Relaxed structures: Fm-3m RbH(110) on I-42d CuInS2(101)

4 cells of RbH(110) on 3 of CuInS2(101), with [1-11] along [1-3-1]; the film is strained by +3.9% and −2.2% in the plane and +0.5% along its normal. The learned potential PET-MAD placed the film on the substrate, for up to three pairs of terminations. DFT then relaxed up to 6 Å on each side of the interface, with the rest of the substrate held and the rest of the film rigid, and the same atoms of each slab alone.

The interface (30 Cu, 36 H, 30 In, 36 Rb and 60 S atoms), relaxed in r2SCAN+rVV10:
192
Lattice="8.2456 6.1944 0 -8.2456 6.1944 0 0 0 56" pbc="T T F"
S 1.465 2.058 6.997
S -1.284 8.253 6.997
S 4.213 8.253 6.997
Cu -0.006 0.662 7.634
Cu -2.754 6.857 7.634
Cu 2.743 6.857 7.634
Cu 0.31 3.42 8.285
Cu -2.439 9.614 8.285
Cu 3.059 9.614 8.285
S -4.255 5.568 8.464
S 1.242 5.568 8.464
S 6.739 5.568 8.464
In -5.601 7.635 9.045
In -0.104 7.635 9.045
In 5.393 7.635 9.045
S -1.273 3.237 9.829
S 4.224 3.237 9.829
S 1.476 9.432 9.829
In -2.747 5.154 10.413
In 2.75 5.154 10.413
In 0.001 11.348 10.413
S -6.851 7.053 11.152
S -1.354 7.053 11.152
S 4.143 7.053 11.152
Cu 0.013 2.629 11.635
Cu -2.736 8.823 11.635
Cu 2.762 8.823 11.635
S -4.282 4.486 12.247
S 1.215 4.486 12.247
S -1.534 10.68 12.247
Cu -5.497 6.339 12.863
Cu 0 6.339 12.863
Cu 5.497 6.339 12.863
S -1.374 1.927 13.335
S -4.123 8.122 13.335
S 1.374 8.122 13.335
In -2.748 3.852 14.094
In 2.748 3.852 14.094
In 0 10.046 14.094
S -6.712 5.705 14.71
S -1.215 5.705 14.71
S 4.282 5.705 14.71
In 0 1.364 15.326
In -2.748 7.559 15.326
In 2.748 7.559 15.326
S -4.123 3.289 16.085
S 1.374 3.289 16.085
S -1.374 9.483 16.085
Cu -5.497 5.071 16.557
Cu 0 5.071 16.557
Cu 5.497 5.071 16.557
S -4.282 6.925 17.173
S 1.215 6.925 17.173
S 6.712 6.925 17.173
Cu -2.748 2.584 17.789
Cu 2.748 2.584 17.789
Cu 0 8.778 17.789
S -1.374 4.367 18.262
S 4.123 4.367 18.262
S 1.374 10.561 18.262
In 0 0.097 19.02
In -2.748 6.291 19.02
In 2.749 6.291 19.02
S 1.534 1.95 19.636
S -1.215 8.144 19.636
S 4.282 8.144 19.636
In 0 3.803 20.252
In -2.748 9.998 20.252
In 2.748 9.998 20.252
S -4.123 5.728 21.011
S 1.374 5.728 21.011
S 6.871 5.728 21.011
Cu -5.497 7.51 21.484
Cu 0 7.51 21.484
Cu 5.497 7.51 21.484
S -1.534 3.17 22.099
S 3.963 3.17 22.099
S 1.215 9.364 22.099
Cu -2.748 5.023 22.715
Cu 2.748 5.023 22.715
Cu 0 11.217 22.715
S -6.871 6.806 23.188
S -1.374 6.806 23.188
S 4.123 6.806 23.188
In 0 2.536 23.947
In -2.748 8.73 23.947
In 2.748 8.73 23.947
S -3.963 4.389 24.563
S 1.534 4.389 24.563
S -1.215 10.584 24.563
In -5.497 6.243 25.178
In 0 6.243 25.178
In 5.497 6.243 25.178
S -1.366 1.972 25.92
S -4.105 8.149 25.95
S 1.382 8.161 25.932
Cu -2.743 3.74 26.396
Cu 2.792 3.753 26.369
Cu 0.031 9.95 26.381
S -7.004 5.596 27.029
S -1.564 5.599 27.035
S 3.932 5.63 27.02
Cu 0.052 1.287 27.588
Cu -2.792 7.431 27.721
Cu 2.707 7.472 27.687
S -1.389 9.24 28.038
S 1.404 3.078 28.067
S 4.138 9.239 28.109
In 5.489 4.961 28.816
In -0.063 4.919 28.883
In -5.449 4.996 28.863
S 7.029 6.803 29.358
S 1.384 6.839 29.466
S -4.008 6.869 29.612
In -0.008 8.806 30.021
In -2.764 2.403 30.077
In 2.719 2.61 30.086
S -1.116 4.038 30.949
S 4.378 4.249 30.92
S 1.604 10.434 30.867
H -0.932 8.829 31.546
H 1.749 2.331 31.552
H 4.662 8.096 31.554
Rb 6.91 5.891 32.332
Rb -1.982 6.663 32.301
Rb 2.54 6.517 32.407
Rb -5.574 6.333 32.75
H 2.669 8.452 34.047
Rb 0.415 3.437 34.112
Rb -3.391 3.393 34.209
H 0.166 6.329 34.22
H 0.499 0.404 34.389
H 4.926 6.192 34.374
Rb -3.63 9.617 34.386
Rb 0.501 9.594 34.383
H -3.603 6.613 34.53
H 2.496 3.519 36.222
Rb 2.589 6.783 36.246
H -1.51 3.404 36.358
H -1.589 9.592 36.385
Rb -1.552 6.499 36.508
Rb 6.726 6.563 36.504
Rb -5.703 6.649 36.571
H 2.534 9.984 36.606
H 0.498 0.451 38.55
Rb -3.625 3.548 38.55
Rb 0.498 3.548 38.55
Rb 4.621 3.548 38.55
H -3.625 6.645 38.55
H 0.498 6.645 38.55
H 4.621 6.645 38.55
Rb 0.498 9.742 38.55
H -1.563 3.548 40.668
H 2.559 3.548 40.668
Rb -5.686 6.645 40.668
Rb -1.564 6.645 40.668
Rb 2.559 6.645 40.668
Rb 6.682 6.645 40.668
H -1.563 9.742 40.668
H 2.559 9.742 40.668
H 0.498 0.451 42.785
Rb -3.625 3.548 42.785
Rb 0.498 3.548 42.785
Rb 4.621 3.548 42.785
H -3.625 6.645 42.785
H 0.498 6.645 42.785
H 4.621 6.645 42.785
Rb 0.498 9.742 42.785
H -1.563 3.541 44.824
H 2.56 3.541 44.824
H -1.563 9.736 44.824
H 2.56 9.736 44.824
Rb -5.691 6.647 44.892
Rb -1.568 6.647 44.892
Rb 2.555 6.647 44.892
Rb 6.678 6.647 44.892
Rb -3.62 3.553 46.986
Rb 0.502 3.553 46.986
Rb 4.625 3.553 46.986
Rb 0.502 9.747 46.986
H 0.494 0.447 47.077
H -3.629 6.641 47.077
H 0.494 6.641 47.077
H 4.617 6.641 47.077
H -1.562 3.55 48.916
H 2.56 3.55 48.916
H -1.562 9.744 48.916
H 2.56 9.744 48.916
Rb -5.691 6.646 49.044
Rb -1.568 6.646 49.044
Rb 2.555 6.646 49.044
Rb 6.677 6.646 49.044

The strained slab of Fm-3m RbH(110) alone (36 H and 36 Rb atoms), relaxed in r2SCAN+rVV10:
72
Lattice="8.2456 6.1944 0 -8.2456 6.1944 0 0 0 30.24" pbc="T T F"
Rb -5.682 6.52 6.746
Rb 2.554 6.47 6.759
Rb -1.576 6.773 6.766
Rb 6.654 6.825 6.759
H 2.559 3.283 6.886
H -1.563 3.807 6.886
H 2.567 9.449 6.871
H -1.578 10.04 6.871
H 0.49 0.459 8.719
H -3.64 6.638 8.733
H 0.476 6.642 8.714
H 4.601 6.646 8.738
Rb -3.623 3.55 8.808
Rb 0.5 3.546 8.82
Rb 4.623 3.561 8.809
Rb 0.495 9.757 8.786
Rb -1.569 6.623 10.903
Rb 6.679 6.624 10.903
Rb -5.692 6.685 10.904
Rb 2.547 6.696 10.884
H -1.568 3.506 10.956
H 2.555 3.595 10.958
H -1.562 9.7 10.95
H 2.551 9.783 10.95
H 0.495 0.457 13
Rb -3.628 3.554 13
Rb 0.495 3.554 13
Rb 4.618 3.554 13
H -3.628 6.651 13
H 0.495 6.651 13
H 4.618 6.651 13
Rb 0.495 9.748 13
H -1.567 3.554 15.117
H 2.556 3.554 15.117
Rb -5.689 6.651 15.117
Rb -1.567 6.651 15.117
Rb 2.556 6.651 15.117
Rb 6.679 6.651 15.117
H -1.566 9.748 15.117
H 2.556 9.748 15.117
H 0.495 0.457 17.235
Rb -3.628 3.554 17.235
Rb 0.495 3.554 17.235
Rb 4.618 3.554 17.235
H -3.628 6.651 17.235
H 0.495 6.651 17.235
H 4.618 6.651 17.235
Rb 0.495 9.748 17.235
H -1.566 3.548 19.274
H 2.557 3.548 19.274
Rb -5.694 6.654 19.341
Rb -1.571 6.654 19.341
Rb 2.552 6.654 19.341
Rb 6.675 6.654 19.341
H -1.566 9.742 19.274
H 2.557 9.742 19.274
Rb -3.623 3.559 21.435
Rb 0.499 3.559 21.435
Rb 4.622 3.559 21.435
Rb 0.499 9.753 21.435
H 0.491 0.453 21.527
H -3.632 6.647 21.527
H 0.491 6.647 21.527
H 4.614 6.647 21.527
H -1.565 3.556 23.365
H 2.557 3.556 23.365
H -1.565 9.75 23.365
H 2.557 9.75 23.365
Rb -5.694 6.653 23.494
Rb -1.571 6.653 23.494
Rb 2.552 6.653 23.494
Rb 6.674 6.653 23.494

The interface (30 Cu, 36 H, 30 In, 36 Rb and 60 S atoms), relaxed in r2SCAN+rVV10:
192
Lattice="8.2456 6.1944 0 -8.2456 6.1944 0 0 0 56" pbc="T T F"
S -4.144 5.666 7.017
S 1.353 5.666 7.017
S 6.85 5.666 7.017
S -1.138 3.288 8.218
S 4.359 3.288 8.218
S 1.611 9.483 8.218
In -5.107 7.411 8.302
In 0.39 7.411 8.302
In 5.887 7.411 8.302
In -2.731 5.019 8.883
In 2.766 5.019 8.883
In 0.017 11.214 8.883
S -6.98 7.021 9.8
S -1.483 7.021 9.8
S 4.014 7.021 9.8
Cu -0.102 2.672 10.158
Cu -2.851 8.867 10.158
Cu 2.646 8.867 10.158
S -4.26 4.461 10.802
S 1.237 4.461 10.802
S -1.512 10.655 10.802
Cu -5.479 6.309 11.404
Cu 0.018 6.309 11.404
Cu 5.515 6.309 11.404
S -1.388 1.922 11.914
S -4.137 8.117 11.914
S 1.36 8.117 11.914
In -2.748 3.852 12.662
In 2.748 3.852 12.662
In 0 10.046 12.662
S -6.712 5.705 13.277
S -1.215 5.705 13.277
S 4.282 5.705 13.277
In 0 1.364 13.893
In -2.748 7.559 13.893
In 2.748 7.559 13.893
S -4.123 3.289 14.652
S 1.374 3.289 14.652
S -1.374 9.483 14.652
Cu -5.497 5.071 15.125
Cu 0 5.071 15.125
Cu 5.497 5.071 15.125
S -4.282 6.925 15.74
S 1.215 6.925 15.74
S 6.712 6.925 15.74
Cu -2.748 2.584 16.356
Cu 2.748 2.584 16.356
Cu 0 8.778 16.356
S -1.374 4.367 16.829
S 4.123 4.367 16.829
S 1.374 10.561 16.829
In 0 0.097 17.588
In -2.748 6.291 17.588
In 2.749 6.291 17.588
S 1.534 1.95 18.203
S -1.215 8.144 18.203
S 4.282 8.144 18.203
In 0 3.803 18.819
In -2.748 9.998 18.819
In 2.748 9.998 18.819
S -4.123 5.728 19.578
S 1.374 5.728 19.578
S 6.871 5.728 19.578
Cu -5.497 7.51 20.051
Cu 0 7.51 20.051
Cu 5.497 7.51 20.051
S -1.534 3.17 20.667
S 3.963 3.17 20.667
S 1.215 9.364 20.667
Cu -2.748 5.023 21.282
Cu 2.748 5.023 21.282
Cu 0 11.217 21.282
S -6.871 6.806 21.755
S -1.374 6.806 21.755
S 4.123 6.806 21.755
In 0 2.536 22.514
In -2.748 8.73 22.514
In 2.748 8.73 22.514
S -3.963 4.389 23.13
S 1.534 4.389 23.13
S -1.215 10.584 23.13
In -5.497 6.243 23.746
In 0 6.243 23.746
In 5.497 6.243 23.746
S -1.374 1.972 24.504
S -4.123 8.167 24.504
S 1.374 8.167 24.504
Cu -2.748 3.755 24.977
Cu 2.748 3.755 24.977
Cu 0 9.95 24.977
S -7.031 5.609 25.593
S -1.534 5.609 25.593
S 3.963 5.609 25.593
Cu 0.005 1.278 26.228
Cu -2.739 7.465 26.2
Cu 2.779 7.489 26.208
S 1.405 3.048 26.677
S -1.364 9.238 26.668
S 4.157 9.255 26.713
In -5.505 4.947 27.427
In -0.012 4.928 27.435
In 5.514 4.96 27.41
S -4.005 6.839 28.005
S 1.5 6.822 28.003
S 6.925 6.905 28.032
In 2.711 2.501 28.734
In -0.082 8.638 28.716
In -2.83 2.559 28.834
Cu -2.283 6.324 29.278
Cu 0.387 0.336 29.364
Cu 3.199 6.399 29.381
S 1.267 10.655 29.393
S -1.239 4.343 29.526
S 4.207 4.4 29.467
S 1.381 1.845 30.624
S -1.404 7.894 30.628
S 3.865 8.132 30.636
Cu 2.081 9.356 31.029
Cu -2.952 9.374 31.094
Cu -0.254 3.107 31.576
Rb 5.883 6.176 32.011
Rb 1.229 6.303 32.044
H -1.667 2.589 32.057
Rb -2.745 5.328 32.373
H 1.345 9.27 32.402
H -3.272 9.786 32.547
H 0.526 3.946 32.692
Rb -7.025 5.797 32.716
Rb 2.893 3.015 33.998
Rb -1.044 8.963 34.175
H -4.867 5.735 34.343
H 3.22 6.027 34.288
Rb 3.339 8.863 34.36
H 7.385 5.993 34.495
H -0.99 6.085 34.467
Rb -0.905 2.869 34.751
H 1.159 9.026 36.337
Rb 5.244 5.801 36.404
Rb 1.153 5.947 36.392
H -3.008 9.039 36.394
H -3.033 2.835 36.525
H 1.239 2.77 36.485
Rb -7.036 5.855 36.527
Rb -3.012 6.054 36.491
Rb -0.909 2.815 38.563
Rb 3.214 2.815 38.563
H -5.031 5.912 38.563
H -0.909 5.912 38.563
H 3.214 5.912 38.563
H 7.337 5.912 38.563
Rb -0.909 9.009 38.563
Rb 3.214 9.009 38.563
H -2.97 2.815 40.68
H 1.153 2.815 40.68
Rb -7.093 5.912 40.68
Rb -2.97 5.912 40.68
Rb 1.153 5.912 40.68
Rb 5.276 5.912 40.68
H -2.97 9.009 40.68
H 1.153 9.009 40.68
Rb -0.909 2.815 42.798
Rb 3.214 2.815 42.798
H -5.031 5.912 42.798
H -0.909 5.912 42.798
H 3.214 5.912 42.798
H 7.337 5.912 42.798
Rb -0.909 9.009 42.798
Rb 3.214 9.009 42.798
H -2.97 2.808 44.837
H 1.153 2.808 44.837
H -2.97 9.003 44.837
H 1.153 9.003 44.837
Rb -7.097 5.914 44.904
Rb -2.974 5.914 44.904
Rb 1.149 5.914 44.904
Rb 5.271 5.914 44.904
Rb -0.904 2.82 46.999
Rb 3.219 2.82 46.999
Rb -0.904 9.014 46.999
Rb 3.219 9.014 46.999
H -5.035 5.908 47.09
H -0.913 5.908 47.09
H 3.21 5.908 47.09
H 7.333 5.908 47.09
H -2.969 2.816 48.928
H 1.154 2.816 48.928
H -2.969 9.011 48.928
H 1.154 9.011 48.928
Rb -7.098 5.913 49.057
Rb -2.975 5.913 49.057
Rb 1.148 5.913 49.057
Rb 5.271 5.913 49.057
